Relaxed structures from a DFT study of ZnCl2 adsorbed on bare bixbyite In2O3(111)

They can include metastable forms and reference structures, such as a clean host or a free molecule. Learned potentials proposed many of the starting structures, and made any amorphous part.

A slab (Cl2In48O72Zn), relaxed in r2SCAN+rVV10 with the first 40 atoms held:
123
Lattice="14.3236 0 0 -7.1618 12.4046 0 0 0 29" pbc="T T F"
O -0.072 6.263 5
O 1.769 9.211 5
O -1.705 9.331 5
O 3.417 6.011 5.369
O -3.668 6.436 5.37
O 0.243 12.359 5.369
O 10.505 0.03 5.508
O 8.788 2.981 5.468
O 1.933 3.287 5.507
O 5.347 3.3 5.468
O 7.343 6.12 5.468
O 9.039 9.083 5.508
In -0.003 8.268 5.784
In 6.966 1.944 5.857
In 9.152 5.06 5.857
In 5.36 5.396 5.857
In -1.804 5.543 5.966
In 3.259 8.071 5.965
In -1.462 11.191 5.966
In 10.611 2.016 6.104
In 3.6 2.203 6.105
In 1.517 5.307 6.093
In 7.268 8.181 6.105
In -3.327 8.433 6.094
In 1.802 11.065 6.093
In 0.326 2.225 6.333
In -5.4 11.005 6.333
In 5.066 11.575 6.333
O 1.904 0.682 6.372
O 12.775 1.308 6.37
O 6.798 10.41 6.373
O 5.116 0.781 6.595
O 11.085 4.04 6.595
O 5.277 7.579 6.595
O -0.346 4.232 6.854
O 3.665 9.989 6.854
O -3.326 10.585 6.854
O 1.596 7.308 7.069
O -1.633 7.364 7.07
O 0.03 10.133 7.069
O 7.209 2.21 7.954
O 5.448 5.048 7.957
O 8.807 5.158 7.954
O 10.521 1.812 8.235
O 3.467 2.391 8.233
O 7.495 8.199 8.23
O 1.925 4.875 8.381
O -3.916 8.294 8.367
O 1.97 11.646 8.352
O 0.294 1.98 8.475
O -5.597 11.139 8.468
O 5.285 11.678 8.463
In 5.605 7.106 8.743
In 2.046 0.83 8.817
In 5.344 1.292 8.759
In 10.53 3.983 8.756
In 6.856 10.217 8.795
In 12.571 1.34 8.87
In -0.006 4.132 8.982
In 7.158 4.138 8.974
In -3.58 10.335 8.971
In 3.567 10.341 8.957
In 1.739 6.928 9.13
In -2.048 7.44 9.119
In 0.304 10.455 9.126
In 8.7 1.151 9.166
In 3.783 4.285 9.201
In 8.976 6.973 9.189
O -0.309 6.279 9.491
O 1.895 9.005 9.515
O 5.189 9.019 9.535
O -1.58 9.528 9.471
O -1.937 3.374 9.607
O -3.263 12.378 9.575
O 6.813 0.066 9.704
O 10.855 5.877 9.712
O 3.803 6.458 9.721
O 5.503 3.123 9.988
O 8.864 3.239 9.979
O 7.102 6.074 9.985
O 1.629 0.918 10.866
O 12.675 0.893 10.939
O 7.104 10.557 10.865
O 0.333 4.034 11.107
O -3.846 10.092 11.091
O 3.574 10.691 11.057
O 9.019 0.72 11.27
O 9.203 7.489 11.348
O 3.225 4.235 11.362
O 0.346 10.277 11.505
In -0.322 6.049 11.63
O 1.543 6.994 11.608
O -1.911 7.586 11.578
In -1.768 9.668 11.608
In 2.101 9.171 11.682
In 5.368 9.538 11.716
In 10.722 6.067 11.844
In -3.829 12.246 11.847
In 7.072 0.076 11.853
In -1.547 2.95 11.87
In 3.687 6.263 11.853
In 10.948 0.175 12.033
In 1.793 2.734 11.988
In 8.621 9.483 11.971
In 0.02 0.013 12.108
In 8.944 2.875 12.079
In 5.164 3.212 12.093
In 7.353 6.316 12.088
O -1.938 4.979 12.439
O 3.831 8.257 12.44
O -1.881 11.589 12.429
O 6.969 2.148 12.468
O 8.972 4.971 12.473
O 5.523 5.297 12.469
O 6.912 8.318 12.548
O 3.654 1.836 12.573
O 10.88 2.248 12.59
O 0.051 1.987 12.941
O -5.477 11.349 12.925
O 5.417 11.394 13.025
Cl 2.444 11.327 14.005
Zn 4.731 10.898 14.675
Cl 5.055 10.164 16.598
